Relaxed structures: amorphous Hf42La31Al15Zr12 oxide

A learned potential made each cell by melting and quenching, and DFT then relaxed it at 0 K.

A cell of the glass, with its volume free (Al5Hf15La11O62Zr4), relaxed in r2SCAN+rVV10:
97
Lattice="10.916 0 0 0 10.916 0 0 0 10.916" pbc="T T T"
Zr 8.827 3.621 0.035
Al 1.257 4.954 0.081
Hf 5.951 0.812 0.225
O 7.964 1.831 0.163
O 6.385 7.806 0.193
O 4.797 2.507 0.399
O 3.474 8.051 0.457
O 2.328 3.67 0.604
O 1.941 0.794 0.7
O 0.764 6.361 1.068
Al 5.055 8.428 1.08
O 10.6 10.316 1.057
Hf 10.466 8.298 1.171
O 4.966 10.166 1.273
O 10.126 2.943 1.619
O 8.024 4.423 1.736
La 7.509 6.666 1.996
O 5.068 5.24 2.064
O 6.677 0.893 2.172
La 2.64 9.852 2.165
La 8.997 0.805 2.284
O 8.931 9.043 2.529
La 1.597 2.463 2.655
O 5.498 7.885 2.739
O 9.746 6.187 2.754
O 0.54 8.407 3.012
O 3.797 1.799 3.1
La 5.773 3.101 3.084
Hf 9.508 4.15 3.194
Hf 0.979 6.31 3.166
O 0.669 4.391 3.443
O 2.844 6.981 3.438
O 1.645 0.304 3.714
O 8.058 2.773 3.78
La 6.255 9.964 3.791
Hf 4.637 6.184 3.934
Al 9.99 8.841 3.984
O 6.734 5.707 4.093
O 10.39 1.875 4.198
O 3.925 9.914 4.191
O 8.321 0.116 4.664
O 4.231 4.374 4.692
Hf 3.626 0.906 4.861
O 5.666 1.115 4.947
O 9.001 7.764 4.873
O 9.324 4.684 5.24
O 0.741 6.561 5.182
O 10.736 9.795 5.314
O 2.107 2.294 5.367
Hf 0.701 0.767 5.472
Hf 8.716 1.926 5.502
Zr 7.798 6.306 5.653
O 6.755 8.14 5.829
La 2.264 8.279 5.802
O 4.281 7.013 5.88
Al 10.586 5.568 6.116
O 2.34 10.673 6.306
O 7.14 2.942 6.455
O 10.45 1.818 6.847
La 3.156 3.977 6.806
La 8.725 9.285 6.775
Hf 6.106 1.189 6.997
O 4.101 1.609 6.984
O 9.459 6.542 7.115
O 8.116 0.615 7.191
O 5.527 10.192 7.237
O 0.555 4.609 7.276
O 6.644 5.807 7.25
Zr 5.501 7.814 7.468
O 1.324 7.644 7.935
O 3.603 8.784 7.958
Hf 3.583 10.775 7.982
Zr 6.815 4.029 8.261
Hf 0.035 3.044 8.437
O 4.847 3.921 8.502
O 7.311 8.276 8.454
O 1.995 2.863 8.843
O 8.822 3.149 8.755
O 6.544 1.745 8.935
O 9.741 10.12 8.932
O 1.938 0.27 9.027
O 4.579 6.783 9.055
La 10.544 6.751 9.051
Hf 8.499 0.937 9.202
Hf 2.776 7.651 9.484
O 4.344 0.466 9.786
O 2.18 5.779 9.769
O 10.4 1.562 9.886
O 10.672 4.467 10.123
Al 7.571 8.63 10.122
Hf 0.402 10.643 10.113
O 7.153 4.691 10.164
O 7.403 10.391 10.322
Hf 2.978 1.92 10.375
O 0.897 8.614 10.47
La 4.659 5.01 10.709
O 9.009 7.759 10.811

A cell of the glass, with its volume free (Al5Hf15La11O64Zr5), relaxed in r2SCAN+rVV10:
100
Lattice="10.9871 0 0 0 10.9871 0 0 0 10.9871" pbc="T T T"
O 9.438 4.092 0.053
O 9.007 6.829 0.221
Hf 1.501 0.384 0.341
O 9.667 9.769 0.301
O 6.353 5.017 0.684
Al 2.413 5.635 1.02
O 2.253 7.416 0.993
O 5.601 7.624 1.048
La 5.149 0.731 1.23
O 10.677 1.324 1.181
Hf 10.314 5.699 1.25
O 4.356 2.908 1.358
O 7.159 10.39 1.538
Hf 8.8 0.6 1.572
O 7.426 2.247 1.665
Al 10.498 9.118 1.744
O 1.061 9.934 1.847
O 1.163 4.742 1.899
O 2.471 1.122 2.073
Hf 3.828 7.968 2.11
O 3.831 5.713 2.228
Hf 6.076 6.011 2.408
O 10.764 7.462 2.426
O 4.162 9.923 2.414
O 9.521 4.605 2.795
O 9.425 9.957 2.892
O 7.712 6.988 3.005
La 0.182 2.805 3.137
La 3.832 3.514 3.433
Hf 2.354 10.621 3.365
O 6.232 4.337 3.547
O 8.991 1.38 3.551
Hf 7.246 2.578 3.709
O 5.092 7.416 3.672
O 2.467 8.435 3.746
La 6.86 9.149 3.681
Al 0.867 7.742 3.82
O 5.737 1.354 3.932
O 0.723 0.493 4.284
O 1.866 3.261 4.6
La 9.133 5.996 4.606
Hf 9.921 10.661 4.822
O 3.203 0.572 4.934
O 10.93 8.828 4.862
O 0.756 6.429 4.97
O 10.426 3.988 5.398
O 5.457 9.787 5.452
O 8.157 10.094 5.533
O 7.608 2.982 5.612
O 6.988 7.72 5.8
Hf 4.941 0.677 5.892
O 3.294 5.232 5.93
Hf 1.265 4.707 6.044
La 4.349 7.485 5.976
O 10.087 1.216 6.233
O 4.922 2.816 6.197
La 1.522 1.013 6.649
Hf 9.327 2.924 6.731
O 9.359 7.264 6.753
Zr 0.341 7.838 6.812
O 8.277 5.01 6.882
Al 3.725 3.861 6.954
O 5.871 5.878 7.139
Al 7.538 6.647 7.087
Hf 7.059 9.369 7.103
O 0.127 9.941 7.199
O 2.147 3.229 7.349
O 6.309 0.303 7.416
Zr 6.522 3.892 7.37
O 3.599 0.231 7.509
O 0.583 5.819 7.539
O 2.269 7.9 7.712
O 5.228 8.708 7.835
O 7.817 2.412 8.083
O 10.349 3.402 8.414
O 4.66 4.103 8.41
O 7.481 7.552 8.619
O 8.371 10.129 8.709
O 10.825 7.946 8.929
La 9.673 5.805 9.007
Zr 10.449 9.926 9.118
Zr 4.147 9.957 9.074
Hf 7.188 0.837 9.164
O 7.184 4.653 9.251
O 0.313 0.737 9.419
La 5.261 6.267 9.601
Hf 1.781 7.579 9.816
O 3.742 8.225 9.983
O 5.889 10.413 10.034
O 6.025 2.177 10.19
Zr 10.539 2.5 10.201
La 3.555 3.031 10.184
O 1.332 9.545 10.197
O 3.216 5.402 10.436
O 3.366 0.449 10.488
O 8.656 1.447 10.514
O 0.591 6.023 10.621
O 1.429 2.531 10.816
Hf 7.389 3.539 10.933
La 7.563 8.585 10.863

A cell of the glass, with its volume free (Al6Hf15La12O65Zr4), relaxed in r2SCAN+rVV10:
102
Lattice="11.1742 0 0 0 11.1742 0 0 0 11.1742" pbc="T T T"
O 0.097 4.563 0.039
O 8.452 7.434 0.047
O 5.529 7.712 0.072
O 0.599 0.956 0.229
La 3.27 8.84 0.157
Hf 6.73 4.06 0.303
Hf 7.164 8.852 0.433
Hf 1.319 2.804 0.486
O 2.744 4.497 0.46
Zr 9.33 5.583 0.591
O 8.871 10.133 0.65
O 8.693 3.497 0.996
Hf 1.471 6.065 0.999
O 0.964 9.486 0.972
O 5.269 3.055 1.244
O 10.785 6.971 1.181
O 4.29 10.545 1.299
Al 3.77 3.714 1.745
O 7.077 5.495 1.696
O 2.94 7.184 1.731
O 6.715 0.499 1.762
O 9.787 1.134 1.975
Zr 0.419 10.977 2.069
O 2.498 2.604 2.193
O 0.167 3.106 2.192
O 6.901 9.217 2.377
O 9.496 5.299 2.657
Zr 8.435 10.942 2.669
Hf 9.439 3.098 2.876
Hf 5.32 10.724 2.905
O 1.233 5.652 2.961
O 10.191 9.886 3.149
O 3.899 4.449 3.335
Al 7.783 5.818 3.277
O 1.89 11.056 3.324
La 10.755 7.529 3.499
O 4.562 1.231 3.703
Hf 1.466 3.765 3.717
O 8.398 7.429 3.7
O 8.189 1.689 3.852
La 3.459 6.729 3.984
O 4.865 8.994 3.987
Al 2.931 0.846 4.299
O 7.934 4.316 4.273
Hf 6.786 8.452 4.368
La 5.715 3.299 4.472
O 6.197 6.36 4.498
O 7.378 10.477 4.507
O 10.684 3.487 4.59
O 2.06 2.226 4.908
O 1.564 7.705 5.162
O 2.042 4.948 5.375
O 10.35 6.397 5.588
O 3.441 11.142 5.739
O 10.055 0.392 5.815
Hf 8.109 0.898 5.761
Zr 9.297 4.62 5.861
O 6.123 1.602 6.153
O 4.182 7.101 6.382
O 6.907 8.285 6.354
La 0.456 1.971 6.512
O 8.639 2.75 6.493
Hf 0.972 6.156 6.45
O 5.552 4.407 6.64
Hf 5.974 6.365 6.608
La 3.004 9.138 6.833
O 10.94 4.363 7.09
Hf 4.565 0.855 7.195
O 8.101 5.552 7.318
La 10.355 9.78 7.273
O 1.097 10.964 7.424
O 8.037 10.84 7.452
O 5.106 10.196 7.697
O 2.747 1.707 7.809
O 1.186 7.839 7.816
Hf 6.94 9.354 8.165
La 7.161 3.314 8.283
O 1.661 5.317 8.435
O 6.45 7.083 8.642
O 8.744 8.341 8.602
O 5.173 2.029 8.724
Al 8.328 6.541 8.926
La 3.388 3.622 9.046
Al 2.053 6.902 9.033
O 9.48 2.961 9.134
Hf 10.885 4.328 9.13
Hf 1.558 0.567 9.349
O 3.737 7.191 9.26
O 0.983 2.751 9.441
O 10.717 10.801 9.42
O 10.051 6.17 9.492
O 2.891 10.359 9.542
Al 5.267 6.618 9.906
O 5.292 4.848 10.101
O 7.868 5.155 10.119
O 6.646 10.062 10.069
O 7.103 2.295 10.466
O 1.435 7.322 10.567
La 10.511 8.619 10.608
La 9.226 1.192 10.73
O 2.999 1.89 10.654
La 5.199 0.933 10.913

A cell of the glass, with its volume free (Al5Hf15La11O62Zr4), relaxed in r2SCAN+rVV10:
97
Lattice="10.983 0 0 0 10.983 0 0 0 10.983" pbc="T T T"
O 8.486 9.216 0.035
Hf 4.439 8.543 0.063
O 2.899 10.01 0.195
O 7.68 4.08 0.331
O 5.388 6.524 0.322
La 0.654 3.377 0.443
O 10.954 8.606 0.571
La 3.99 1.279 0.758
O 3.348 3.646 0.81
O 1.26 5.653 0.832
Hf 7.46 10.889 1.016
O 1.568 1.319 1.154
O 6.299 1.504 1.321
Hf 1.156 10.242 1.337
O 7.552 6.656 1.622
Zr 9.277 7.691 1.605
O 4.772 8.433 2.024
O 10.182 3.059 2.112
Hf 5.591 6.48 2.399
O 1.768 8.446 2.406
O 8.635 0.614 2.544
La 7.825 3.036 2.463
O 3.549 6.131 2.515
O 7.113 9.499 2.533
O 5.698 4.49 2.658
Hf 1.51 6.397 2.757
O 10.396 6.478 2.78
Hf 3.673 4.094 2.892
O 1.638 4.338 3.136
O 3.393 2.16 3.247
O 9.744 8.823 3.216
O 0.73 10.858 3.185
O 3.841 10.655 3.566
La 0.71 2.168 3.658
Hf 5.336 9.346 3.784
Hf 8.444 10.16 3.988
O 6.034 7.351 4.139
Al 3.658 1.095 4.592
La 1.825 9.355 4.643
O 1.145 6.905 4.718
O 8.475 5.971 4.757
Hf 9.982 7.322 4.784
O 6.564 10.658 4.793
O 7.674 2.734 4.869
O 3.867 4.562 4.901
O 8.303 8.442 5.325
O 4.067 8.693 5.251
Al 7.143 7.042 5.485
O 2.148 1.112 5.56
O 8.944 0.228 5.677
O 4.848 1.409 5.816
O 10.788 9.044 5.836
Zr 7.058 1.272 6.101
O 0.385 3.471 6.072
La 8.909 4.126 6.309
Zr 4.878 4.363 6.516
O 6.654 5.553 6.555
La 1.684 5.732 6.668
O 10.253 6.269 6.679
Al 9.974 10.259 6.739
O 6.253 7.936 6.875
O 2.223 8.083 7.238
Hf 4.203 8.265 7.169
Hf 1.426 2.191 7.255
O 6.064 2.921 7.268
O 0.21 0.423 7.413
O 3.152 3.413 7.433
O 4.192 6.073 7.495
O 8.632 1.985 7.646
Hf 4.469 1.303 7.893
O 4.157 10.124 7.947
O 6.394 0.533 7.951
Al 6.207 6.527 8.09
O 9.253 10.082 8.398
O 2.574 1.077 8.558
Hf 9.736 6.335 8.616
O 8.788 4.626 8.676
La 1.849 9.932 8.744
La 6.927 9.5 8.822
O 7.793 7.093 8.895
Zr 9.892 1.153 8.994
O 0.297 2.586 9.04
O 0.752 5.663 9.017
O 5.199 7.872 9.142
O 10.808 8.159 9.067
O 6.057 5.118 9.251
La 7.057 2.77 9.458
O 4.796 2.213 9.674
La 3.884 5.107 10.098
Al 9.971 9.372 10.067
O 2.807 7.48 10.241
O 0.073 10.766 10.334
O 8.432 0.977 10.433
Hf 0.921 7.032 10.497
Hf 7.451 5.879 10.69
O 9.549 6.439 10.804
O 5.77 10.082 10.884

A cell of the glass, with its volume free (Al6Hf15La10O62Zr4), relaxed in r2SCAN+rVV10:
97
Lattice="10.9973 0 0 0 10.9973 0 0 0 10.9973" pbc="T T T"
O 9.229 1.135 0.248
Zr 5.724 4.555 0.31
O 3.737 10.665 0.253
Al 3.171 2.82 0.546
O 3.394 4.709 0.543
O 7.17 5.882 0.583
O 9.872 7.225 0.699
O 2.319 8.435 0.793
O 0.187 10.322 0.775
O 4.88 2.613 0.917
Hf 9.119 5.358 0.959
O 0.086 5.046 1.226
Hf 0.88 7.095 1.197
La 5.625 9.648 1.248
Hf 9.508 9.129 1.299
O 5.037 7.202 1.674
O 7.664 8.438 1.716
O 2.32 1.981 1.813
O 8.082 3.326 1.792
Hf 8.719 1.363 2.056
La 1.74 10.601 2.422
O 5.743 4.857 2.488
O 1.894 6.223 2.642
O 6.902 0.466 2.746
Hf 3.803 5.841 2.688
Hf 6.804 6.898 2.653
O 0.037 8.489 2.673
La 1.002 3.731 2.789
O 8.475 5.735 2.868
O 9.186 10.421 2.915
O 10.337 1.95 3.124
O 3.983 10.09 3.138
La 4.487 1.788 3.251
Hf 7.344 4.035 3.59
O 3.344 4.103 3.562
O 6.468 8.562 3.957
O 4.349 6.933 4.288
Hf 7.648 10.228 4.264
Al 10.712 8.987 4.406
O 6.161 2.682 4.561
O 0.452 10.567 4.734
O 2.732 1.719 4.774
O 6.867 5.707 4.799
Hf 4.574 9.06 4.776
O 8.746 3.568 4.938
O 0.511 4.472 4.916
O 0.529 7.636 5.218
O 9.116 8.995 5.301
O 5.635 10.78 5.307
La 10.412 1.652 5.424
O 8.216 0.752 5.464
Al 5.416 6.307 5.584
Al 0.066 5.993 5.654
O 2.923 9.352 5.787
La 2.634 3.9 5.972
O 9.337 6.374 5.989
Hf 6.443 1.446 6.312
O 4.692 4.925 6.274
Hf 8.238 4.756 6.463
O 5.211 7.798 6.52
La 2.882 0.48 6.714
Al 9.02 7.961 6.803
O 1.099 5.852 7.148
O 4.702 2.209 7.225
O 1.386 2.231 7.256
O 7.2 3.135 7.256
La 1.567 8.165 7.272
O 9.766 4.212 7.613
O 6.79 5.729 7.628
O 7.608 8.426 7.78
O 6.642 0.442 8.027
Hf 5.42 4.132 8.006
O 10.275 7.619 8.028
O 3.382 4.254 8.324
O 9.202 0.258 8.477
Zr 5.735 7.424 8.455
O 3.839 10.382 8.536
Hf 10.696 5.696 8.839
O 3.452 7.562 8.931
Al 1.421 2.716 8.969
O 1.236 9.913 9.052
Hf 7.606 10.037 9.155
La 8.704 2.579 9.281
O 1.135 4.384 9.42
O 0.02 1.897 9.582
O 5.077 5.658 9.601
La 4.982 1.114 9.684
Zr 2.857 5.613 9.665
O 6.32 3.344 9.774
O 5.984 8.74 9.861
Zr 10.643 10.954 9.901
O 2.785 2.222 9.969
O 9.287 4.825 10.029
Hf 2.922 9.344 10.009
O 1.117 6.739 10.079
O 9.152 9.492 10.354
O 6.755 0.056 10.71

A cell of the glass, with its volume free (Al5Hf15La11O64Zr5), relaxed in r2SCAN+rVV10:
100
Lattice="11.0707 0 0 0 11.0707 0 0 0 11.0707" pbc="T T T"
O 10.696 5.007 0.087
Zr 2.07 3.577 0.158
O 0.789 0.088 0.261
O 8.975 10.675 0.317
Hf 9.748 6.717 0.521
O 8.104 8.115 0.586
La 3.681 6.357 0.735
La 6.565 10.219 0.853
O 2.901 1.714 0.951
Hf 9.588 3.538 1.004
Zr 1.118 8.751 1.084
La 5.634 2.99 1.218
O 2.69 10.237 1.308
O 0.595 2.886 1.573
Hf 6.761 6.921 1.575
O 8.07 2.372 1.692
O 8.46 5.581 1.703
O 2.119 4.895 1.773
O 5.304 8.358 1.838
O 10.965 7.392 1.911
Al 9.552 10.692 1.989
Hf 1.291 0.959 2.104
O 5.567 5.439 2.34
O 2.596 7.921 2.459
O 0.168 10.081 2.579
O 10.176 1.141 2.725
O 8.121 10.038 2.736
O 5.388 0.055 2.772
Zr 3.9 9.717 2.828
Al 0.921 4.208 2.98
O 10.043 4.132 3.071
O 4.491 3.101 3.239
O 7.704 7.321 3.435
O 2.594 0.376 3.644
Hf 8.726 2.234 3.681
O 7.34 3.76 3.858
Hf 8.483 5.492 3.934
O 1.462 2.817 4.072
O 1.221 5.652 4.137
Hf 5.311 4.745 4.243
Al 8.023 8.908 4.173
Al 6.06 0.177 4.427
Hf 2.478 7.318 4.409
Al 0.088 9.943 4.395
Hf 3.441 2.133 4.637
O 4.179 6.28 4.722
O 3.85 8.923 4.674
O 7.453 1.181 4.784
O 9.567 9.486 4.752
O 6.598 9.689 4.931
O 1.29 8.869 4.964
O 6.841 5.56 5.336
O 4.661 0.69 5.353
O 9.604 2.781 5.404
O 9.655 5.998 5.474
O 0.241 0.203 5.558
O 4.606 3.521 5.804
Hf 0.385 2.173 5.958
Hf 0.539 5.708 6.051
La 5.668 7.751 6.136
O 7.971 8.109 6.054
La 2.755 10.462 6.297
O 2.408 1.76 6.405
O 2.039 6.945 6.505
La 7.058 3.164 6.584
La 8.725 10.454 6.704
O 1.009 3.992 6.799
Hf 8.759 6.799 7.357
O 4.6 9.5 7.432
O 6.992 0.956 7.734
O 10.692 1.934 7.815
O 8.471 4.645 7.828
O 10.813 6.282 7.827
O 6.782 6.741 7.98
O 9.64 8.591 7.991
La 3.453 3.317 8.168
O 5.867 3.888 8.52
La 1.154 7.945 8.696
Zr 5.452 10.781 8.669
O 4.016 1.112 8.823
La 10.639 4.165 8.882
O 1.67 10.421 8.889
O 9.564 10.875 8.915
Zr 0.171 0.777 9.443
Hf 7.038 5.288 9.388
O 7.114 9.813 9.438
O 1.898 4.724 9.524
O 8.814 6.71 9.644
O 1.808 2.065 9.676
La 8.016 1.585 9.831
Hf 8.921 9.082 9.864
O 4.515 10.141 10.381
Hf 2.929 0.284 10.465
O 10.191 2.289 10.519
O 8.091 3.929 10.563
O 10.749 8.408 10.617
O 2.236 7.815 10.716
O 6.103 1.215 10.873
O 6.016 6.208 10.89
O 4.02 4.04 11.002
